Relaxed structures from a DFT study of Mo((CH3)3CN)2(N(CH3)2) adsorbed on Mo(111)

They can include metastable forms and reference structures, such as a clean host or a free molecule. Learned potentials proposed many of the starting structures, and made any amorphous part.

A slab (C10H24Mo109N3), relaxed in rev-vdW-DF2 with the first 54 atoms held:
146
Lattice="13.3588 0 0 -6.6794 11.5691 0 0 0 27.5" pbc="T T F"
Mo 0 2.571 6
Mo 4.453 2.571 6
Mo 8.906 2.571 6
Mo -2.226 6.427 6
Mo 2.227 6.427 6
Mo 6.679 6.427 6
Mo -4.453 10.284 6
Mo 0 10.284 6
Mo 4.453 10.284 6
Mo 2.227 1.286 6.909
Mo 6.679 1.286 6.909
Mo 11.132 1.286 6.909
Mo 0 5.142 6.909
Mo 4.453 5.142 6.909
Mo 8.906 5.142 6.909
Mo -2.226 8.998 6.909
Mo 2.226 8.998 6.909
Mo 6.679 8.998 6.909
Mo 0 0 7.818
Mo 4.453 0 7.818
Mo 8.906 0 7.818
Mo -2.227 3.856 7.818
Mo 2.226 3.856 7.818
Mo 6.679 3.856 7.818
Mo -4.453 7.713 7.818
Mo 0 7.713 7.818
Mo 4.453 7.713 7.818
Mo 0 2.571 8.727
Mo 4.453 2.571 8.727
Mo 8.906 2.571 8.727
Mo -2.226 6.427 8.727
Mo 2.227 6.427 8.727
Mo 6.679 6.427 8.727
Mo -4.453 10.284 8.727
Mo 0 10.284 8.727
Mo 4.453 10.284 8.727
Mo 2.227 1.286 9.636
Mo 6.679 1.286 9.636
Mo 11.132 1.286 9.636
Mo 0 5.142 9.636
Mo 4.453 5.142 9.636
Mo 8.906 5.142 9.636
Mo -2.226 8.998 9.636
Mo 2.226 8.998 9.636
Mo 6.679 8.998 9.636
Mo 0 0 10.545
Mo 4.453 0 10.545
Mo 8.906 0 10.545
Mo -2.227 3.856 10.545
Mo 2.226 3.856 10.545
Mo 6.679 3.856 10.545
Mo -4.453 7.713 10.545
Mo 0 7.713 10.545
Mo 4.453 7.713 10.545
Mo 8.903 2.581 11.449
Mo -0.006 2.567 11.461
Mo 4.463 2.569 11.466
Mo -2.236 6.425 11.466
Mo 2.23 6.43 11.462
Mo 6.685 6.42 11.467
Mo -4.449 10.278 11.459
Mo -0.007 10.287 11.47
Mo 4.455 10.289 11.464
Mo 2.235 1.276 12.384
Mo 6.689 1.277 12.385
Mo 11.129 1.29 12.4
Mo 0 5.141 12.387
Mo 4.457 5.144 12.39
Mo 8.891 5.132 12.4
Mo -2.224 9 12.389
Mo 2.227 8.996 12.388
Mo 6.684 8.995 12.392
Mo 4.476 0 13.292
Mo 8.883 0.012 13.268
Mo 13.354 0.003 13.282
Mo 2.225 3.844 13.276
Mo 6.694 3.838 13.312
Mo 11.11 3.866 13.305
Mo -0.003 7.715 13.284
Mo 4.469 7.727 13.283
Mo 8.906 7.686 13.303
Mo 4.466 2.568 14.236
Mo -2.229 6.418 14.245
Mo 8.896 2.542 14.257
Mo 0.024 2.575 14.255
Mo 2.239 6.416 14.262
Mo 6.692 6.419 14.289
Mo -4.446 10.274 14.255
Mo 0.041 10.31 14.29
Mo 4.423 10.3 14.265
Mo 2.244 1.272 15.011
Mo 11.16 1.296 15.048
Mo 0.009 5.145 15.004
Mo 4.429 5.15 14.993
Mo -2.221 8.994 15.014
Mo 2.236 8.983 15.012
Mo 6.684 9.013 15.015
Mo 6.617 1.277 15.182
Mo 8.924 5.159 15.168
Mo 0.023 0.001 15.736
Mo 2.206 3.839 15.727
Mo 0.008 7.715 15.724
Mo 4.478 7.722 15.727
Mo -2.136 3.829 15.816
Mo -4.457 7.784 15.779
Mo -2.314 11.487 15.798
Mo 6.588 3.884 15.853
Mo 2.305 11.487 15.866
Mo 8.724 2.573 16.808
N 9.652 4.357 17.117
N 6.696 2.265 17.174
H 0.973 10.791 17.548
H 4.132 3.189 17.641
H -2.843 6.947 17.588
H 4.164 0.952 17.749
N 9.226 0.644 17.857
H 8.049 6.464 17.949
H -0.991 11.518 17.975
H 11.151 1.436 18.21
H -1.621 5.809 18.161
C 5.084 0.786 18.366
C 5.87 2.11 18.41
C 9.687 5.092 18.42
C -2.625 6.208 18.385
C 1.672 11.142 18.356
C 4.825 3.238 18.498
H 5.301 4.233 18.492
C 10.466 0.694 18.644
H 4.295 11.28 18.634
H 7.523 4.946 18.685
C 8.315 5.709 18.715
H 2.268 10.271 18.674
H 1.015 11.443 19.189
H 11.072 3.681 19.33
H -2.596 6.739 19.349
H 4.698 0.489 19.355
H 4.244 3.145 19.431
C 10.076 4.104 19.532
H 7.659 1.648 19.623
H 9.354 3.277 19.595
H 10.257 0.969 19.695
C 6.732 2.227 19.684
H 8.305 6.198 19.702
H 7.011 3.277 19.849
H 10.106 4.61 20.509
H 6.164 1.896 20.566

A slab (C10H24Mo109N3), relaxed in rev-vdW-DF2 with the first 54 atoms held:
146
Lattice="13.3588 0 0 -6.6794 11.5691 0 0 0 27.5" pbc="T T F"
Mo 0 2.571 6
Mo 4.453 2.571 6
Mo 8.906 2.571 6
Mo -2.226 6.427 6
Mo 2.227 6.427 6
Mo 6.679 6.427 6
Mo -4.453 10.284 6
Mo 0 10.284 6
Mo 4.453 10.284 6
Mo 2.227 1.286 6.909
Mo 6.679 1.286 6.909
Mo 11.132 1.286 6.909
Mo 0 5.142 6.909
Mo 4.453 5.142 6.909
Mo 8.906 5.142 6.909
Mo -2.226 8.998 6.909
Mo 2.226 8.998 6.909
Mo 6.679 8.998 6.909
Mo 0 0 7.818
Mo 4.453 0 7.818
Mo 8.906 0 7.818
Mo -2.227 3.856 7.818
Mo 2.226 3.856 7.818
Mo 6.679 3.856 7.818
Mo -4.453 7.713 7.818
Mo 0 7.713 7.818
Mo 4.453 7.713 7.818
Mo 0 2.571 8.727
Mo 4.453 2.571 8.727
Mo 8.906 2.571 8.727
Mo -2.226 6.427 8.727
Mo 2.227 6.427 8.727
Mo 6.679 6.427 8.727
Mo -4.453 10.284 8.727
Mo 0 10.284 8.727
Mo 4.453 10.284 8.727
Mo 2.227 1.286 9.636
Mo 6.679 1.286 9.636
Mo 11.132 1.286 9.636
Mo 0 5.142 9.636
Mo 4.453 5.142 9.636
Mo 8.906 5.142 9.636
Mo -2.226 8.998 9.636
Mo 2.226 8.998 9.636
Mo 6.679 8.998 9.636
Mo 0 0 10.545
Mo 4.453 0 10.545
Mo 8.906 0 10.545
Mo -2.227 3.856 10.545
Mo 2.226 3.856 10.545
Mo 6.679 3.856 10.545
Mo -4.453 7.713 10.545
Mo 0 7.713 10.545
Mo 4.453 7.713 10.545
Mo 0.002 2.565 11.462
Mo 4.46 2.574 11.468
Mo 8.901 2.564 11.466
Mo -2.227 6.434 11.461
Mo 2.228 6.437 11.465
Mo 6.678 6.427 11.456
Mo -4.448 10.279 11.465
Mo 0.011 10.283 11.452
Mo 4.445 10.284 11.468
Mo 2.227 1.284 12.39
Mo 6.669 1.283 12.386
Mo 11.137 1.28 12.389
Mo 0 5.14 12.386
Mo 4.454 5.141 12.386
Mo 8.898 5.14 12.381
Mo -2.218 9.001 12.401
Mo 2.229 9.016 12.402
Mo 6.676 8.995 12.393
Mo 4.48 0.013 13.273
Mo 8.886 0.002 13.313
Mo 6.668 3.838 13.286
Mo 2.238 3.857 13.284
Mo 11.126 3.862 13.275
Mo -4.447 7.716 13.284
Mo 0.021 7.727 13.297
Mo 4.429 7.726 13.295
Mo 6.689 11.545 13.285
Mo 8.902 2.564 14.228
Mo 2.227 6.436 14.242
Mo 6.665 6.43 14.249
Mo 4.462 2.522 14.292
Mo -0.008 2.558 14.261
Mo -2.232 6.402 14.254
Mo -4.416 10.303 14.273
Mo -0.011 10.309 14.263
Mo 4.443 10.271 14.287
Mo 2.218 1.279 15.015
Mo 11.16 1.301 14.993
Mo 0.004 5.126 14.996
Mo 4.452 5.145 15.018
Mo 8.889 5.134 15.007
Mo -2.228 8.968 15.048
Mo 6.69 8.978 15.02
Mo 6.704 1.347 15.184
Mo 2.233 8.985 15.158
Mo 2.225 3.847 15.72
Mo -2.225 3.882 15.726
Mo 8.897 7.693 15.737
Mo 6.684 11.541 15.73
Mo 6.652 3.976 15.797
Mo -0.056 7.647 15.795
Mo 4.524 7.663 15.806
Mo 8.982 0.076 15.853
Mo -2.321 11.531 15.878
Mo 0.127 10.448 16.828
N 1.155 8.727 17.121
N 7.527 0.795 17.181
H 3.179 6.889 17.419
H 4.417 1.474 17.536
H 7.783 3.612 17.593
H 9.696 2.428 17.665
H 3.804 8.603 17.823
H 6.09 2.914 17.925
N -1.78 10.981 17.872
H 0.878 6.218 18.113
C 3.189 7.734 18.154
H -2.008 8.918 18.246
C 7.139 2.992 18.275
C 4.4 0.706 18.359
C 7.805 1.611 18.406
C 1.747 8.206 18.388
C 9.319 1.86 18.532
H 9.876 0.909 18.581
H 3.356 0.615 18.701
H -3.404 9.912 18.741
C -2.299 9.88 18.692
C 0.897 7.021 18.872
H -0.139 7.343 19.062
H 3.644 7.345 19.078
H 2.351 10.162 19.104
H 5.002 1.147 19.169
H 7.135 3.551 19.224
H 6.601 0.141 19.526
H 9.536 2.43 19.452
C 1.77 9.297 19.458
C 7.365 0.902 19.715
H 0.748 9.629 19.694
H -1.904 9.935 19.726
H 1.305 6.602 19.805
H 8.218 0.396 20.185
H 6.973 1.625 20.446
H 2.231 8.926 20.387

A slab (C10H24Mo109N3), relaxed in rev-vdW-DF2 with the first 54 atoms held:
146
Lattice="13.3588 0 0 -6.6794 11.5691 0 0 0 27.5" pbc="T T F"
Mo 0 2.571 6
Mo 4.453 2.571 6
Mo 8.906 2.571 6
Mo -2.226 6.427 6
Mo 2.227 6.427 6
Mo 6.679 6.427 6
Mo -4.453 10.284 6
Mo 0 10.284 6
Mo 4.453 10.284 6
Mo 2.227 1.286 6.909
Mo 6.679 1.286 6.909
Mo 11.132 1.286 6.909
Mo 0 5.142 6.909
Mo 4.453 5.142 6.909
Mo 8.906 5.142 6.909
Mo -2.226 8.998 6.909
Mo 2.226 8.998 6.909
Mo 6.679 8.998 6.909
Mo 0 0 7.818
Mo 4.453 0 7.818
Mo 8.906 0 7.818
Mo -2.227 3.856 7.818
Mo 2.226 3.856 7.818
Mo 6.679 3.856 7.818
Mo -4.453 7.713 7.818
Mo 0 7.713 7.818
Mo 4.453 7.713 7.818
Mo 0 2.571 8.727
Mo 4.453 2.571 8.727
Mo 8.906 2.571 8.727
Mo -2.226 6.427 8.727
Mo 2.227 6.427 8.727
Mo 6.679 6.427 8.727
Mo -4.453 10.284 8.727
Mo 0 10.284 8.727
Mo 4.453 10.284 8.727
Mo 2.227 1.286 9.636
Mo 6.679 1.286 9.636
Mo 11.132 1.286 9.636
Mo 0 5.142 9.636
Mo 4.453 5.142 9.636
Mo 8.906 5.142 9.636
Mo -2.226 8.998 9.636
Mo 2.226 8.998 9.636
Mo 6.679 8.998 9.636
Mo 0 0 10.545
Mo 4.453 0 10.545
Mo 8.906 0 10.545
Mo -2.227 3.856 10.545
Mo 2.226 3.856 10.545
Mo 6.679 3.856 10.545
Mo -4.453 7.713 10.545
Mo 0 7.713 10.545
Mo 4.453 7.713 10.545
Mo 0.006 10.273 11.444
Mo 0 2.568 11.467
Mo 4.458 2.575 11.459
Mo 8.907 2.574 11.459
Mo -2.224 6.434 11.461
Mo 2.225 6.438 11.468
Mo 6.675 6.43 11.46
Mo -4.455 10.274 11.46
Mo 4.459 10.276 11.465
Mo 2.224 1.277 12.395
Mo 6.682 1.279 12.399
Mo 11.139 1.284 12.394
Mo -0.004 5.142 12.394
Mo 4.452 5.143 12.396
Mo 8.899 5.143 12.391
Mo -2.215 9.001 12.4
Mo 2.236 9.011 12.387
Mo 6.673 8.995 12.402
Mo -2.221 11.56 13.239
Mo 2.241 11.554 13.247
Mo 6.672 3.849 13.279
Mo 2.231 3.852 13.286
Mo 11.126 3.862 13.277
Mo -4.449 7.721 13.29
Mo 0.02 7.735 13.298
Mo 4.424 7.731 13.311
Mo 6.69 11.548 13.29
Mo 2.22 6.433 14.248
Mo 4.434 2.529 14.266
Mo 8.913 2.541 14.252
Mo -0.001 2.551 14.285
Mo -2.251 6.416 14.267
Mo 6.669 6.432 14.274
Mo -4.426 10.295 14.284
Mo 0.032 10.303 14.256
Mo 4.403 10.301 14.304
Mo 2.24 1.27 15.03
Mo 6.671 1.289 15.026
Mo 11.146 1.297 15.012
Mo -0.008 5.129 14.996
Mo 4.448 5.131 15.013
Mo 8.887 5.136 15.007
Mo 6.678 8.985 15.023
Mo -2.222 9 15.058
Mo 2.212 9.012 15.185
Mo 2.231 3.841 15.727
Mo -2.233 3.873 15.723
Mo 6.676 3.869 15.727
Mo 8.902 7.701 15.745
Mo -6.664 11.54 15.731
Mo -0.08 7.672 15.789
Mo 4.509 7.685 15.772
Mo 8.928 0.149 15.937
Mo -2.233 11.542 15.86
Mo 0.225 10.478 16.99
N 1.181 8.691 17.096
H 2.515 6.304 17.616
N 8.232 0.165 17.807
H 5.392 1.816 17.937
H 8.542 2.838 17.89
N -1.576 11.282 17.904
H 3.796 8.394 18.025
H 10.622 1.468 18.111
H 0.814 6.155 18.118
H -2.206 9.283 18.262
C 1.779 6.627 18.372
C 1.663 8.154 18.413
C 4.936 1.029 18.553
H 3.863 1.264 18.67
C 3.029 8.749 18.748
H 3.012 9.842 18.682
C -2.324 10.284 18.699
H -3.403 10.527 18.71
C 8.192 2.411 18.845
H 7.097 2.478 18.882
C 8.681 0.955 18.977
C 10.222 0.998 19.024
H 3.978 11.561 19.102
H -0.327 8.007 19.277
H 2.097 6.252 19.359
C 0.625 8.517 19.488
H 0.444 9.603 19.519
H 5.397 1.036 19.557
H 8.598 3.022 19.666
H -1.962 10.277 19.744
H 3.364 8.438 19.75
H 10.555 1.588 19.893
H 7.081 0.214 20.279
C 8.172 0.349 20.294
H 0.969 8.208 20.488
H 1.961 10.944 20.486
H 8.421 1.015 21.134

A slab (C10H24Mo109N3), relaxed in rev-vdW-DF2 with the first 54 atoms held:
146
Lattice="13.3588 0 0 -6.6794 11.5691 0 0 0 27.5" pbc="T T F"
Mo 0 2.571 6
Mo 4.453 2.571 6
Mo 8.906 2.571 6
Mo -2.226 6.427 6
Mo 2.227 6.427 6
Mo 6.679 6.427 6
Mo -4.453 10.284 6
Mo 0 10.284 6
Mo 4.453 10.284 6
Mo 2.227 1.286 6.909
Mo 6.679 1.286 6.909
Mo 11.132 1.286 6.909
Mo 0 5.142 6.909
Mo 4.453 5.142 6.909
Mo 8.906 5.142 6.909
Mo -2.226 8.998 6.909
Mo 2.226 8.998 6.909
Mo 6.679 8.998 6.909
Mo 0 0 7.818
Mo 4.453 0 7.818
Mo 8.906 0 7.818
Mo -2.227 3.856 7.818
Mo 2.226 3.856 7.818
Mo 6.679 3.856 7.818
Mo -4.453 7.713 7.818
Mo 0 7.713 7.818
Mo 4.453 7.713 7.818
Mo 0 2.571 8.727
Mo 4.453 2.571 8.727
Mo 8.906 2.571 8.727
Mo -2.226 6.427 8.727
Mo 2.227 6.427 8.727
Mo 6.679 6.427 8.727
Mo -4.453 10.284 8.727
Mo 0 10.284 8.727
Mo 4.453 10.284 8.727
Mo 2.227 1.286 9.636
Mo 6.679 1.286 9.636
Mo 11.132 1.286 9.636
Mo 0 5.142 9.636
Mo 4.453 5.142 9.636
Mo 8.906 5.142 9.636
Mo -2.226 8.998 9.636
Mo 2.226 8.998 9.636
Mo 6.679 8.998 9.636
Mo 0 0 10.545
Mo 4.453 0 10.545
Mo 8.906 0 10.545
Mo -2.227 3.856 10.545
Mo 2.226 3.856 10.545
Mo 6.679 3.856 10.545
Mo -4.453 7.713 10.545
Mo 0 7.713 10.545
Mo 4.453 7.713 10.545
Mo 4.459 2.56 11.444
Mo -0.002 2.561 11.46
Mo 8.912 2.564 11.465
Mo -2.227 6.424 11.467
Mo 2.232 6.431 11.459
Mo 6.681 6.43 11.459
Mo -4.451 10.29 11.461
Mo -0.002 10.294 11.468
Mo 4.448 10.286 11.46
Mo 2.238 1.288 12.399
Mo 6.689 1.298 12.388
Mo 11.126 1.282 12.402
Mo -0.002 5.133 12.395
Mo 4.456 5.135 12.399
Mo 8.912 5.14 12.394
Mo -2.231 8.998 12.395
Mo 2.225 8.999 12.396
Mo 6.673 8.999 12.391
Mo 2.232 3.847 13.24
Mo 6.694 3.841 13.248
Mo 0.004 0.009 13.291
Mo 4.473 0.022 13.297
Mo 8.877 0.018 13.311
Mo 11.143 3.835 13.29
Mo 0.005 7.708 13.286
Mo 4.445 7.705 13.28
Mo 8.899 7.718 13.277
Mo -0.007 10.289 14.249
Mo 0.027 2.583 14.285
Mo 4.486 2.589 14.256
Mo 8.855 2.588 14.305
Mo -2.228 6.406 14.286
Mo 2.207 6.385 14.265
Mo 6.687 6.396 14.253
Mo -4.479 10.272 14.267
Mo 4.442 10.288 14.274
Mo 11.131 1.272 15.023
Mo 0.014 5.125 15.03
Mo 4.446 5.144 15.026
Mo 8.919 5.153 15.013
Mo -2.235 8.985 14.995
Mo 2.221 8.988 15.014
Mo 6.66 8.992 15.007
Mo 2.23 1.288 15.059
Mo 6.664 1.298 15.187
Mo -2.211 3.828 15.731
Mo -4.46 7.729 15.723
Mo 0.005 7.696 15.727
Mo 4.45 7.725 15.727
Mo 6.675 11.558 15.745
Mo -2.31 11.528 15.787
Mo 2.282 11.542 15.773
Mo 2.221 3.83 15.86
Mo 6.702 4.004 15.941
Mo 4.681 2.765 16.994
N 5.627 0.973 17.098
H 0.232 10.128 17.625
N 6.022 4.005 17.816
N 2.89 3.59 17.904
H 3.215 5.687 17.927
H 6.376 6.675 17.916
H 8.231 0.612 18.048
H 8.436 5.266 18.128
H -1.476 10.011 18.119
H 2.23 1.603 18.277
C 6.091 0.425 18.417
C -0.502 10.465 18.377
C 2.742 4.912 18.545
H 7.472 2.086 18.683
C 2.13 2.608 18.709
H 1.056 2.869 18.725
H 1.672 5.168 18.655
C 7.466 0.993 18.759
C 6.018 6.246 18.867
H 4.925 6.33 18.901
C 6.485 4.782 18.991
C 8.026 4.8 19.039
H 8.445 3.787 19.116
H 4.094 0.311 19.269
H -0.198 10.084 19.366
C 5.053 0.806 19.486
H 4.889 1.895 19.515
H 3.198 4.916 19.551
H 6.431 6.846 19.694
H 7.785 0.685 19.767
H 2.498 2.601 19.753
H 8.366 5.382 19.91
H 4.873 4.062 20.291
C 5.966 4.179 20.305
H 5.385 0.492 20.488
H 6.418 3.196 20.493
H 6.227 4.836 21.148
